Relaxed point defects in ThNiSn (F-43m)

Each is one defect in a periodic cell, named by the atoms that it adds and removes. Nearby atoms may have rearranged, and its site needn't be the most stable one. Unless it was free, the lattice is the bulk crystal's, which may come from another functional.

One interstitial H atom (HNi4Sn4Th4, net moment 0.6 μB), relaxed in r2SCAN with the lattice free:
13
Lattice="0.1048 0.1048 -6.5877 6.5877 0.1049 -0.1049 6.5877 -6.378 -6.5877" pbc="T T T"
Ni 8.367 -4.739 -11.61
Ni 5.228 -4.596 -8.471
Ni 8.367 -1.457 -8.328
H 10.882 -5.425 -7.642
Th 9.993 -3.266 -6.753
Sn 6.71 -3.115 -6.713
Sn 3.136 -0.206 -6.378
Ni 4.981 -1.562 -5.022
Sn 3.366 -3.22 -3.364
Th 6.678 -3.147 -3.437
Sn 0.122 0.025 -3.364
Th 3.406 0.064 -3.213
Th 6.454 0.064 -0.165
